Relaxed surfaces of MnFe2 (Fd-3m)

Miller indices refer to the conventional cell with roughly a = 6.7 Å. A slab's termination, or an adsorbate's site, needn't be the most stable one. Unless it was free, the lattice is the bulk crystal's, which may come from another functional.

A (110) slab (40 Fe and 20 Mn atoms, net moment 99.9 μB), relaxed in r2SCAN:
60
Lattice="6.7792 0 0 0 9.5873 0 0 0 26.2836" pbc="T T F"
Fe 1.324 6.095 7.207
Fe 4.374 8.309 7.243
Fe 6.298 2.381 8.28
Fe 6.275 4.814 8.262
Fe 6.262 7.188 8.319
Fe 6.24 9.583 8.287
Mn 3.801 1.191 8.474
Mn 1.999 3.642 8.545
Mn 3.769 5.983 8.497
Mn 2.009 8.368 8.572
Fe 1.18 1.205 9.486
Fe 4.607 3.592 9.484
Fe 1.186 5.969 9.546
Fe 4.59 8.4 9.528
Fe 2.887 2.387 10.707
Mn 0.297 3.586 10.728
Fe 2.883 0.013 10.764
Mn 5.438 1.189 10.781
Fe 2.891 4.803 10.764
Mn 5.435 6.003 10.793
Fe 2.881 7.176 10.796
Mn 0.328 8.397 10.758
Fe 1.188 1.214 11.906
Fe 4.599 3.591 11.933
Fe 1.194 5.981 11.949
Fe 4.577 8.389 11.971
Mn 3.734 1.204 13.13
Fe 6.266 2.408 13.136
Mn 2.042 3.595 13.142
Fe 6.266 4.782 13.148
Mn 2.022 8.389 13.142
Fe 6.276 9.578 13.132
Mn 3.734 5.986 13.154
Fe 6.276 7.2 13.151
Fe 1.194 1.209 14.335
Fe 4.577 8.388 14.313
Fe 4.599 3.6 14.351
Fe 1.188 5.977 14.378
Fe 2.881 0.014 15.488
Mn 5.435 1.187 15.49
Fe 2.891 2.388 15.52
Mn 5.438 6.001 15.503
Fe 2.883 7.177 15.52
Mn 0.328 8.38 15.525
Mn 0.297 3.604 15.556
Fe 2.887 4.804 15.577
Fe 1.186 1.221 16.738
Fe 4.607 3.599 16.8
Fe 1.18 5.986 16.798
Fe 4.59 8.378 16.756
Mn 1.999 3.549 17.739
Mn 2.009 8.41 17.712
Mn 3.769 1.207 17.786
Mn 3.801 5.999 17.809
Fe 6.262 0.002 17.965
Fe 6.275 2.376 18.021
Fe 6.298 4.809 18.003
Fe 6.24 7.195 17.997
Fe 4.374 8.469 19.04
Fe 1.324 1.095 19.076

A (110) slab (20 Fe and 10 Mn atoms, net moment 50.2 μB), relaxed in r2SCAN with the first 12 atoms held:
30
Lattice="4.7936 0 0 0 6.7792 0 0 0 25.0755" pbc="T T F"
Fe 3.595 1.702 10.745
Fe 1.198 5.091 10.725
Mn 1.198 0.847 11.934
Fe 2.407 3.383 11.934
Fe 4.784 3.383 11.934
Mn 3.595 5.932 11.934
Fe 3.595 1.702 13.122
Fe 1.198 5.091 13.142
Mn 1.198 2.542 14.33
Mn 3.595 4.237 14.33
Fe 0.01 6.772 14.33
Fe 2.387 6.772 14.33
Fe 0.02 3.391 7.14
Fe 2.377 3.391 7.14
Mn 1.198 0.911 7.302
Mn 3.595 5.867 7.405
Fe 3.595 1.696 8.289
Fe 1.198 5.067 8.325
Mn 3.595 4.186 9.549
Fe 0.014 0.003 9.55
Fe 2.383 0.003 9.55
Mn 1.198 2.547 9.59
Fe 3.595 1.729 15.583
Fe 1.198 5.07 15.571
Mn 1.198 0.884 16.611
Mn 3.595 5.906 16.57
Fe 0 3.383 16.872
Fe 2.397 3.383 16.872
Fe 3.595 1.437 17.868
Fe 1.198 5.274 17.912

A (311) slab (48 Fe and 24 Mn atoms, net moment 119.9 μB), relaxed in r2SCAN:
72
Lattice="4.7936 0 0 0 15.8987 0 0 0 26.5441" pbc="T T F"
Fe 3.595 3.803 7.526
Fe 1.198 13.809 8.434
Fe 2.409 1.987 8.467
Fe 4.781 1.987 8.467
Fe 3.595 5.925 8.464
Mn 1.198 7.45 8.466
Fe 2.397 9.971 8.502
Fe 4.793 9.971 8.502
Mn 3.595 15.367 8.46
Mn 1.198 4.446 8.794
Mn 3.595 12.417 8.907
Fe 1.198 0.12 9.44
Fe 3.595 8.142 9.475
Mn 3.595 3.747 10.344
Mn 1.198 11.683 10.365
Fe 1.198 2.274 10.493
Fe 0 6.268 10.511
Fe 2.397 6.268 10.511
Fe 3.595 10.249 10.517
Fe 0.003 14.201 10.501
Fe 2.394 14.201 10.501
Mn 3.595 0.895 10.808
Mn 1.198 8.83 10.825
Fe 1.198 4.476 11.56
Fe 3.595 12.427 11.582
Mn 1.198 0.135 12.309
Mn 3.595 8.073 12.343
Fe 3.595 14.6 12.536
Fe 2.399 2.666 12.601
Fe 4.792 2.666 12.601
Fe 1.198 6.627 12.576
Fe 0.003 10.594 12.611
Fe 2.394 10.594 12.611
Mn 3.595 5.199 12.849
Mn 1.198 13.134 12.81
Fe 3.595 0.881 13.585
Fe 1.198 8.804 13.612
Mn 1.198 4.47 14.404
Mn 3.595 12.419 14.36
Fe 3.595 3.03 14.636
Fe 2.407 6.993 14.649
Fe 4.783 6.993 14.649
Fe 1.198 10.956 14.62
Fe 0.011 14.954 14.582
Fe 2.386 14.954 14.582
Mn 1.198 1.584 14.899
Mn 3.595 9.525 14.905
Fe 1.198 13.15 15.57
Fe 3.595 5.207 15.682
Mn 3.595 0.838 16.324
Mn 1.198 8.827 16.382
Fe 1.198 15.289 16.648
Fe 0.011 3.361 16.739
Fe 2.386 3.361 16.739
Fe 3.595 7.394 16.711
Fe 2.412 11.363 16.689
Fe 4.779 11.363 16.689
Mn 3.595 13.908 16.816
Mn 1.198 5.902 16.948
Fe 1.198 1.503 17.759
Fe 3.595 9.613 17.811
Mn 1.198 13.153 18.196
Mn 3.595 5.192 18.404
Fe 0.037 7.714 18.749
Fe 2.36 7.714 18.749
Fe 3.595 11.935 18.678
Fe 2.44 15.513 18.694
Fe 4.75 15.513 18.694
Mn 3.595 2.114 18.807
Fe 1.198 3.697 18.784
Mn 1.198 10.279 18.852
Fe 1.198 5.869 19.669

A (111) slab (12 Fe and 6 Mn atoms, net moment 29.5 μB), relaxed in r2SCAN with the first 8 atoms held:
18
Lattice="4.7936 0 0 -2.3968 4.1514 0 0 0 25.5447" pbc="T T F"
Mn -1.198 3.46 10.577
Fe 3.595 0.692 11.054
Mn 1.198 2.076 11.555
Fe -1.198 2.087 13.027
Fe -2.387 4.146 13.027
Fe -0.01 4.146 13.027
Mn 1.198 2.076 14.491
Fe -1.198 3.46 14.968
Fe 1.198 2.076 7.169
Mn -1.198 3.46 7.893
Fe -0.006 1.381 9.082
Fe 2.402 1.381 9.082
Fe 1.198 3.466 9.082
Mn 3.595 0.692 15.423
Fe 1.198 0.708 16.941
Fe 0.014 2.76 16.941
Fe 2.383 2.76 16.941
Mn 3.595 0.692 18.198

A (331) slab (56 Fe and 28 Mn atoms, net moment 140.9 μB), relaxed in r2SCAN:
84
Lattice="4.7936 0 0 0 20.895 0 0 0 25.1668" pbc="T T F"
Fe 3.595 1.629 7.387
Mn 3.595 6.18 7.726
Mn 1.198 16.723 7.692
Fe 0.012 3.751 7.966
Fe 2.385 3.751 7.966
Fe 3.595 9.061 7.971
Fe 2.42 14.289 7.993
Fe 4.77 14.289 7.993
Fe 1.198 19.641 7.966
Mn 1.198 1.419 8.718
Mn 3.595 11.882 8.676
Fe 1.198 5.68 8.759
Fe 3.595 16.195 8.753
Mn 1.198 10.146 9.136
Mn 3.595 20.628 9.172
Fe 0.016 7.686 9.492
Fe 2.381 7.686 9.492
Fe 1.198 12.928 9.492
Fe 2.408 18.199 9.487
Fe 4.782 18.199 9.487
Fe 3.595 2.474 9.554
Mn 3.595 5.167 10.2
Mn 1.198 15.637 10.154
Fe 3.595 9.637 10.27
Fe 1.198 20.1 10.315
Mn 1.198 3.56 10.599
Mn 3.595 14.031 10.571
Fe 3.595 16.797 11.04
Fe 1.198 6.311 11.062
Fe 2.406 11.557 11.092
Fe 4.784 11.557 11.092
Fe 0.01 1.112 11.163
Fe 2.387 1.112 11.163
Mn 1.198 9.059 11.678
Mn 3.595 19.517 11.701
Fe 3.595 3.027 11.945
Fe 1.198 13.497 11.866
Mn 3.595 7.421 12.069
Mn 1.198 17.876 12.07
Fe 3.595 10.175 12.621
Fe 2.406 4.942 12.691
Fe 4.785 4.942 12.691
Fe 0.01 15.402 12.65
Fe 2.387 15.402 12.65
Fe 1.198 20.618 12.662
Mn 3.595 12.94 13.248
Mn 1.198 2.484 13.306
Fe 1.198 6.877 13.441
Fe 3.595 17.33 13.424
Mn 3.595 0.835 13.637
Mn 1.198 11.298 13.597
Fe 0.014 8.803 14.169
Fe 2.383 8.803 14.169
Fe 1.198 14.04 14.224
Fe 2.409 19.239 14.201
Fe 4.781 19.239 14.201
Fe 3.595 3.578 14.283
Mn 3.595 6.311 14.814
Mn 1.198 16.763 14.795
Fe 1.198 0.288 15.037
Fe 3.595 10.735 15.012
Mn 3.595 15.143 15.122
Mn 1.198 4.694 15.155
Fe 1.198 7.441 15.769
Fe 2.402 12.643 15.849
Fe 4.788 12.643 15.849
Fe 3.595 17.883 15.789
Fe 0.006 2.19 15.911
Fe 2.391 2.19 15.911
Mn 1.198 10.177 16.218
Mn 3.595 20.644 16.194
Mn 3.595 8.502 16.517
Fe 3.595 4.229 16.612
Fe 1.198 14.674 16.563
Mn 1.198 18.937 16.596
Fe 1.198 0.614 17.345
Fe 0.02 6.145 17.349
Fe 2.377 6.145 17.349
Fe 3.595 11.163 17.301
Fe 2.409 16.567 17.392
Fe 4.781 16.567 17.392
Mn 3.595 14.142 17.718
Mn 1.198 3.745 17.751
Fe 3.595 18.792 17.958

A (100) slab (32 Fe and 16 Mn atoms, net moment 80.4 μB), relaxed in r2SCAN with the first 20 atoms held:
48
Lattice="4.7936 0 0 0 9.5873 0 0 0 27.8385" pbc="T T F"
Mn 0 3.595 11.37
Mn 0 8.389 11.37
Fe 1.208 1.198 12.211
Fe 3.585 1.198 12.211
Fe 1.208 5.992 12.211
Fe 3.585 5.992 12.211
Mn 2.397 3.595 13.065
Mn 2.397 8.389 13.065
Fe 0 2.407 13.919
Fe 0 4.784 13.919
Fe 0 7.2 13.919
Fe 0 9.578 13.919
Mn 2.397 1.198 14.76
Mn 2.397 5.992 14.76
Fe 1.189 3.595 15.6
Fe 3.605 3.595 15.6
Fe 1.189 8.389 15.6
Fe 3.605 8.389 15.6
Mn 0 1.198 16.455
Mn 0 5.992 16.455
Fe 0 4.859 7.151
Fe 0 7.126 7.151
Mn 2.397 5.992 8.068
Mn 2.397 1.198 8.266
Fe 1.173 3.584 8.758
Fe 3.62 3.584 8.758
Fe 1.173 8.4 8.758
Fe 3.62 8.4 8.758
Mn 0 5.992 9.654
Mn 0 1.198 9.754
Fe 2.397 2.405 10.53
Fe 2.397 4.792 10.494
Fe 2.397 7.192 10.494
Fe 2.397 9.579 10.53
Fe 2.397 0.015 17.289
Fe 2.397 2.381 17.289
Fe 2.397 4.809 17.334
Fe 2.397 7.175 17.334
Mn 0 3.582 18.086
Mn 0 8.402 18.086
Fe 1.22 5.992 19.045
Fe 3.574 5.992 19.045
Fe 1.22 1.198 19.065
Fe 3.574 1.198 19.065
Mn 2.397 3.564 19.668
Mn 2.397 8.42 19.668
Fe 0 2.475 20.621
Fe 0 9.509 20.621

A (211) slab (32 Fe and 16 Mn atoms, net moment 80.9 μB), relaxed in r2SCAN:
48
Lattice="4.7936 0 0 0 11.742 0 0 0 25.3504" pbc="T T F"
Fe 4.272 2.744 7.61
Fe 1.267 0.716 7.786
Fe 3.68 6.417 7.868
Mn 1.254 4.944 8.057
Mn 1.275 7.946 8.111
Fe 0.1 10.449 8.502
Fe 2.447 10.436 8.52
Fe 1.296 2.573 9.163
Fe 3.671 8.447 9.171
Mn 3.672 1.009 9.319
Mn 3.644 4.133 9.523
Fe 2.47 6.488 9.95
Fe 0.079 6.49 9.956
Fe 3.672 10.364 10.58
Mn 1.277 0.124 10.66
Fe 1.277 4.536 10.676
Mn 1.274 8.967 10.664
Fe 0.079 2.535 11.299
Fe 2.482 2.544 11.319
Fe 3.673 0.6 12.006
Fe 1.279 6.498 12.034
Mn 3.674 7.948 12.03
Mn 3.675 5.033 12.062
Fe 0.084 10.392 12.722
Fe 2.469 10.391 12.726
Mn 1.272 1.09 13.408
Fe 3.674 2.555 13.37
Mn 1.275 4.02 13.379
Fe 1.279 8.472 13.416
Fe 0.077 6.502 14.12
Fe 2.496 6.506 14.131
Mn 3.667 0.136 14.739
Fe 3.68 4.535 14.732
Mn 3.677 8.94 14.811
Fe 1.27 10.401 14.825
Fe 0.071 2.547 15.494
Fe 2.441 2.545 15.48
Mn 1.274 4.963 15.977
Mn 1.276 7.977 16.082
Fe 1.256 0.614 16.278
Fe 3.688 6.448 16.256
Fe 0.056 10.315 16.912
Fe 2.543 10.317 16.867
Mn 3.638 4.071 17.293
Mn 3.65 1.07 17.414
Fe 1.251 2.732 17.539
Fe 3.662 8.287 17.67
Fe 1.989 6.326 17.92

A (210) slab (56 Fe and 28 Mn atoms, net moment 142 μB), relaxed in r2SCAN:
84
Lattice="6.7792 0 0 0 15.1588 0 0 0 24.8912" pbc="T T F"
Mn 6.429 1.126 7.394
Fe 5.455 3.773 7.545
Fe 3.885 15.156 7.517
Fe 0.536 7.656 7.591
Fe 2.07 11.242 7.578
Mn 4.826 6.472 8.108
Mn 1.409 14.038 8.102
Fe 0.527 5.327 8.188
Fe 5.619 9.117 8.238
Fe 3.882 12.86 8.196
Fe 2.251 1.529 8.274
Mn 3.014 4.198 8.798
Mn 6.388 11.782 8.775
Fe 0.5 3.039 8.981
Fe 2.226 6.803 8.959
Fe 3.861 10.619 9.042
Fe 5.562 14.369 8.971
Mn 4.726 1.892 9.493
Mn 1.357 9.463 9.522
Fe 3.921 8.35 9.74
Fe 0.523 0.768 9.784
Fe 5.585 4.558 9.762
Fe 2.172 12.128 9.767
Mn 6.495 7.199 10.178
Mn 3.089 14.775 10.165
Fe 2.2 2.275 10.525
Fe 5.587 9.832 10.517
Fe 3.907 6.07 10.562
Fe 0.487 13.63 10.572
Mn 1.349 4.919 10.963
Mn 4.73 12.506 10.964
Fe 3.907 3.802 11.318
Fe 2.2 7.582 11.29
Fe 0.511 11.371 11.316
Fe 5.569 15.148 11.307
Mn 6.431 2.66 11.667
Mn 3.045 10.237 11.696
Fe 3.892 1.504 12.072
Fe 5.591 5.312 12.057
Fe 0.518 9.084 12.081
Fe 2.194 12.889 12.051
Mn 1.344 0.379 12.446
Mn 4.744 7.958 12.446
Fe 2.194 3.028 12.84
Fe 0.518 6.833 12.81
Fe 5.591 10.605 12.835
Fe 3.892 14.412 12.819
Mn 3.045 5.68 13.196
Mn 6.431 13.257 13.224
Fe 5.569 0.768 13.584
Fe 0.511 4.545 13.575
Fe 2.2 8.335 13.601
Fe 3.907 12.115 13.573
Mn 4.73 3.411 13.928
Mn 1.349 10.997 13.928
Fe 0.487 2.287 14.319
Fe 3.907 9.847 14.329
Fe 5.587 6.085 14.374
Fe 2.2 13.642 14.366
Mn 3.089 1.142 14.727
Mn 6.495 8.718 14.713
Fe 2.172 3.788 15.124
Fe 5.585 11.359 15.129
Fe 0.523 15.149 15.107
Fe 3.921 7.566 15.151
Mn 1.357 6.454 15.37
Mn 4.726 14.025 15.398
Fe 3.861 5.298 15.849
Fe 5.562 1.548 15.92
Fe 2.226 9.114 15.933
Fe 0.5 12.878 15.911
Mn 6.388 4.134 16.116
Mn 3.014 11.719 16.093
Fe 2.251 14.387 16.618
Fe 3.882 3.057 16.695
Fe 5.619 6.8 16.653
Fe 0.527 10.59 16.703
Mn 1.409 1.879 16.79
Mn 4.826 9.445 16.783
Fe 2.07 4.674 17.314
Fe 0.536 8.261 17.3
Fe 5.455 12.144 17.346
Fe 3.885 0.761 17.374
Mn 6.429 14.79 17.497
